Relaxed surfaces of Al2MgSiP4 (Pmn21)

Miller indices refer to the conventional cell with roughly a = 7.8 Å, b = 6.7 Å, c = 6.4 Å. A slab's termination, or an adsorbate's site, needn't be the most stable one. Unless it was free, the lattice is the bulk crystal's, which may come from another functional.

A (010) slab (8 Al, 4 Mg, 16 P and 4 Si atoms), relaxed in r2SCAN:
32
Lattice="6.3549 0 0 0 7.8664 0 0 0 25.6475" pbc="T T F"
P 3.633 0 6.914
Mg 6.004 0 7.495
P 4.116 3.933 7.455
Si 6.176 3.933 7.985
Al 3.29 1.826 8.304
Al 3.29 6.041 8.304
P 0.863 2.061 8.395
P 0.863 5.805 8.395
P 4.021 1.822 10.59
P 4.021 6.045 10.59
Al 0.038 1.964 10.655
Al 0.038 5.903 10.655
P 0.985 0 11.558
Si 3.252 0 11.641
Mg 3.253 3.933 11.73
P 0.714 3.933 11.833
P 3.891 0 13.814
Mg 0.075 0 13.917
Si 0.074 3.933 14.007
P 4.163 3.933 14.089
Al 3.216 1.97 14.992
Al 3.216 5.897 14.992
P 0.843 2.112 15.058
P 0.843 5.755 15.058
P 4.041 1.872 17.252
Al 0.112 2.107 17.344
Al 0.112 5.759 17.344
P 4.041 5.994 17.252
Si 2.999 0 17.663
P 0.938 0 18.193
Mg 2.827 3.933 18.152
P 0.456 3.933 18.733

A (010) slab (8 Al, 4 Mg, 16 P and 4 Si atoms), relaxed in r2SCAN:
32
Lattice="6.3549 0 0 0 7.8664 0 0 0 25.4014" pbc="T T F"
P 3.909 1.828 7.01
P 3.909 6.039 7.01
Al 6.053 1.91 7.685
Al 6.053 5.956 7.685
P 0.982 0 8.017
Si 3.297 0 8.118
Mg 3.293 3.933 8.256
P 0.717 3.933 8.398
P 3.876 0 10.338
Mg 0.074 0 10.461
Si 0.047 3.933 10.586
P 4.148 3.933 10.677
Al 3.244 1.939 11.568
P 0.861 2.112 11.599
P 0.861 5.754 11.599
Al 3.244 5.928 11.568
P 4.039 1.821 13.803
Al 0.067 1.995 13.834
Al 0.067 5.872 13.834
P 4.039 6.046 13.803
P 0.971 0 14.725
Si 3.225 0 14.815
Mg 3.251 3.933 14.94
P 0.699 3.933 15.064
P 3.894 0 17.003
Mg 0.116 0 17.146
Si 0.119 3.933 17.283
P 4.159 3.933 17.384
Al 2.876 2.023 17.716
Al 2.876 5.843 17.716
P 0.732 2.106 18.392
P 0.732 5.761 18.392

A (110) slab (12 Al, 6 Mg, 24 P and 6 Si atoms), relaxed in r2SCAN:
48
Lattice="6.3549 0 0 0 10.2961 0 0 0 28.6251" pbc="T T F"
P 0.558 2.449 7.082
Mg 2.984 2.094 7.498
P 3.971 10.122 7.507
Al 6.118 0.479 7.982
P 0.758 5.864 8.306
Si 0.091 3.772 8.813
Al 2.964 5.789 8.921
P 4.144 3.802 8.954
P 0.95 9.435 9.478
Si 3.22 9.576 9.512
Al 0.041 7.313 10.033
P 4.014 7.515 10.014
P 0.835 3.055 10.826
Al 3.215 2.889 10.961
P 3.876 0.615 11.241
Mg 0.078 0.673 11.339
Mg 3.242 6.638 12.286
P 0.697 6.661 12.263
Al 0.051 4.388 12.606
P 4.025 4.261 12.718
Al 3.225 10.233 13.433
P 0.851 10.104 13.578
Si 0.053 8.042 13.936
P 4.155 8.15 14.064
P 0.978 3.427 14.561
Si 3.231 3.535 14.689
P 4.029 1.473 15.047
Al 0.048 1.344 15.192
P 0.847 7.316 15.907
Al 3.229 7.189 16.019
Mg 0.064 4.939 16.339
P 3.874 4.916 16.362
Mg 3.256 0.608 17.286
P 0.699 0.666 17.384
Al 0.038 8.688 17.664
P 4.012 8.522 17.799
P 0.837 4.062 18.611
Al 3.219 4.265 18.592
Si 0.043 2.001 19.114
P 4.128 2.142 19.148
Al 6.141 5.788 19.704
P 0.966 7.775 19.671
Si 3.269 7.805 19.812
P 3.936 5.713 20.319
Al 2.94 0.802 20.643
P 0.794 1.455 21.118
Mg 6.161 9.483 21.128
P 3.735 9.128 21.543

A (100) slab (8 Al, 4 Mg, 16 P and 4 Si atoms), relaxed in r2SCAN with the first 16 atoms held:
32
Lattice="6.3549 0 0 0 6.643 0 0 0 28.2326" pbc="T T F"
P 3.837 0.979 11.093
Mg 0.023 1.058 11.093
P 0.923 5.338 11.093
Si 3.181 5.461 11.093
P 3.978 4.424 12.913
Al 3.177 2.201 13.039
Al 0 4.442 13.08
P 0.8 2.219 13.206
Si 0.003 1.182 15.026
P 4.101 1.305 15.026
Mg 3.2 5.585 15.026
P 0.659 5.664 15.026
P 0.8 2.219 16.846
Al 3.177 2.201 17.013
Al 0 4.442 16.973
P 3.978 4.424 17.139
P 0.529 5.561 7.035
P 4.098 1.382 7.078
Mg 2.991 5.827 7.417
Si 6.091 0.826 7.658
P 0.833 2.246 8.928
Al 3.23 2.172 9.112
Al 6.344 4.47 9.067
P 3.962 4.419 9.269
P 0.923 5.374 18.947
P 3.84 0.979 18.968
Si 3.201 5.434 18.999
Mg 0.05 1.093 19.078
Al 2.81 2.471 20.493
Al 6.213 3.98 20.49
P 3.957 4.48 20.886
P 0.739 2.08 21.317

A (210) slab (16 Al, 8 Mg, 32 P and 8 Si atoms), relaxed in r2SCAN:
64
Lattice="6.3549 0 0 0 15.4402 0 0 0 25.8486" pbc="T T F"
P 0.744 12.763 6.861
P 0.879 8.59 7.104
P 0.536 1.153 7.185
P 0.735 4.8 7.254
Mg 2.96 1.023 7.593
Si 2.85 8.697 7.835
Al 2.757 12.586 7.779
Al 2.93 4.906 7.866
P 4.059 6.9 8.238
Mg 0.115 10.752 8.222
Al 0.131 14.525 8.28
Si 0.101 2.951 8.401
Al 0.129 6.777 8.407
P 3.885 10.57 8.373
P 4.147 3.052 8.518
P 4.052 14.398 8.536
P 0.845 3 10.539
P 0.963 14.323 10.542
Si 3.214 14.42 10.636
Al 3.214 2.851 10.709
Mg 3.273 6.801 10.746
P 0.721 6.866 10.73
P 0.834 10.569 10.733
Al 3.215 10.644 10.709
P 3.896 0.827 11.746
Mg 0.084 0.907 11.741
P 4.034 12.616 11.692
Al 0.067 4.83 11.789
Si 0.074 8.753 11.805
Al 0.063 12.545 11.801
P 4.043 4.708 11.938
P 4.168 8.839 11.891
P 0.865 8.728 13.911
Al 3.241 0.892 14.048
P 0.99 4.597 13.957
Si 3.252 4.683 14.044
Al 3.245 8.607 14.059
Mg 3.262 12.529 14.108
P 0.719 12.609 14.103
P 0.857 0.82 14.157
Al 0.037 2.793 15.14
P 4.011 2.867 15.116
Mg 0.096 6.636 15.103
P 3.898 6.57 15.118
Al 0.037 10.585 15.139
Si 0.036 14.457 15.212
P 4.023 10.437 15.31
P 4.14 14.553 15.307
P 0.969 10.384 17.331
P 0.874 14.479 17.312
Al 3.307 6.659 17.442
Si 3.279 10.485 17.448
P 0.707 2.866 17.476
Mg 3.292 2.685 17.626
P 0.881 6.537 17.61
Al 3.308 14.352 17.568
Si 6.027 4.74 18.014
Al 6.107 8.53 17.982
Al 5.934 0.851 18.07
Mg 6.138 12.414 18.256
P 3.912 8.636 18.594
P 4.056 4.846 18.744
P 3.714 12.284 18.664
P 3.921 0.674 18.988

A (230) slab (24 Al, 12 Mg, 48 P and 12 Si atoms), relaxed in r2SCAN:
96
Lattice="6.3549 0 0 0 27.0821 0 0 0 25.941" pbc="T T F"
P 0.803 2.886 7.143
P 3.974 7.238 7.083
P 0.563 9.906 7.154
P 4.17 0.65 7.325
Mg 2.987 9.479 7.5
Al 3.04 2.62 7.745
Al 6.113 7.816 7.679
Si 6.245 1.043 7.844
P 3.688 24.127 8.804
P 0.956 6.216 8.896
Si 3.228 6.344 8.957
P 0.765 13.035 9.009
P 3.989 17.397 9.047
Al 0.04 4.06 9.109
P 4.019 4.21 9.073
Si 0.098 10.886 9.107
P 0.609 20.03 9.111
Al 3.33 26.369 9.148
P 0.894 26.641 9.063
P 4.15 10.898 9.228
Mg 6.076 24.349 9.303
Mg 3.054 19.658 9.463
Al 2.972 12.856 9.599
Al 6.148 17.928 9.598
P 0.973 16.308 10.795
P 3.883 7.331 10.895
P 0.842 9.798 10.943
Si 3.24 16.474 10.91
Al 3.24 23.265 10.92
Mg 0.082 7.377 11.028
Al 3.224 9.631 11.039
Al 0.058 14.118 10.996
P 4.031 14.349 10.988
P 4.029 0.496 11.104
Al 0.051 0.624 11.076
P 0.71 2.929 11.122
Si 0.059 20.934 11.069
P 0.853 23.046 11.13
Mg 3.259 2.909 11.152
P 4.147 21.072 11.233
P 0.999 26.407 12.795
Al 3.224 6.279 12.937
Mg 0.086 17.445 12.894
P 3.878 17.449 12.876
P 0.844 19.887 12.918
P 4.029 24.405 12.89
Si 3.262 26.498 12.919
Si 0.084 4.012 13.022
P 4.021 10.622 13.023
Al 0.056 10.752 12.958
Mg 3.263 13.064 13.047
Al 3.233 19.758 12.983
Al 0.046 24.23 13.004
P 4.177 4.102 13.146
P 0.852 6.104 13.051
P 0.7 13.06 13.065
P 0.969 9.437 14.708
Mg 0.081 0.518 14.789
P 3.887 0.498 14.819
P 0.852 2.932 14.837
P 4.03 7.463 14.811
Al 3.228 2.803 14.866
Si 3.236 9.575 14.872
Al 3.236 16.391 14.945
Al 0.047 20.878 14.902
Mg 3.26 23.133 14.913
Al 0.063 7.245 15.021
Si 0.063 14.036 15.031
P 0.854 16.161 14.953
P 4.019 20.711 14.998
P 0.705 23.178 15.046
P 4.15 14.202 15.146
Al 2.97 12.582 16.344
Al 6.15 17.654 16.342
Mg 6.231 10.852 16.478
Mg 2.899 6.16 16.638
P 0.973 19.612 16.713
Al 0.153 4.141 16.793
P 3.786 10.479 16.83
Si 3.276 19.624 16.834
Al 3.218 26.449 16.832
P 4.072 3.868 16.878
P 0.812 13.112 16.894
P 3.943 17.475 16.932
P 0.842 26.3 16.868
Si 0.05 24.166 16.984
P 4.134 24.294 17.045
P 0.511 6.383 17.137
Si 3.067 2.384 18.097
Al 6.217 0.807 18.196
Al 2.935 22.694 18.262
Mg 6.164 21.03 18.441
P 0.993 2.778 18.616
P 3.98 0.542 18.798
P 3.74 20.604 18.787
P 0.797 23.271 18.858

A (120) slab (16 Al, 8 Mg, 32 P and 8 Si atoms), relaxed in r2SCAN:
64
Lattice="6.3549 0 0 0 17.0777 0 0 0 25.9117" pbc="T T F"
P 4.172 1.419 7.228
P 0.804 3.656 7.299
P 3.971 7.994 7.743
Si 6.246 1.749 7.79
Al 3.042 3.33 7.869
P 0.589 10.616 8.108
P 3.677 14.745 8.276
Al 6.118 8.486 8.379
Mg 3.034 10.203 8.418
P 0.89 0.134 8.835
Mg 6.063 14.916 8.802
Al 3.326 16.934 8.881
Al 0.042 4.596 9.388
P 4.021 4.754 9.372
P 0.956 6.763 9.422
Si 3.228 6.889 9.503
Si 0.042 11.31 10.156
P 4.13 11.422 10.322
Al 3.229 13.642 10.276
P 0.84 13.398 10.454
P 4.024 0.82 10.967
Al 0.046 0.951 10.957
P 0.707 3.237 11.258
Mg 3.257 3.215 11.281
P 3.873 7.654 11.543
Mg 0.07 7.66 11.673
Al 3.217 9.937 11.932
P 0.834 10.069 11.871
P 4.021 14.533 12.37
Al 0.041 14.339 12.468
P 0.993 16.53 12.51
Si 3.256 16.608 12.641
Si 0.078 4.093 13.271
P 4.17 4.171 13.402
Al 3.218 6.362 13.444
P 0.844 6.169 13.542
P 4.011 10.632 14.04
Al 0.039 10.764 13.979
Mg 3.248 13.041 14.239
P 0.695 13.047 14.369
Mg 0.08 0.408 14.63
P 3.884 0.386 14.653
P 0.847 2.804 14.944
Al 3.224 2.672 14.955
P 4.017 7.303 15.458
Al 0.051 7.059 15.636
P 0.952 9.279 15.589
Si 3.22 9.391 15.755
Si 0.051 13.812 16.409
P 4.134 13.938 16.49
P 0.844 15.947 16.539
Al 3.219 16.105 16.524
Al 0.149 3.768 17.031
P 4.068 3.489 17.077
Mg 2.886 5.786 17.11
Mg 6.211 10.498 17.493
Al 2.94 12.215 17.533
P 0.5 5.956 17.636
P 3.767 10.085 17.804
Al 6.22 0.293 18.042
Si 3.068 1.874 18.122
P 0.794 12.707 18.169
P 3.982 17.045 18.613
P 0.994 2.204 18.683
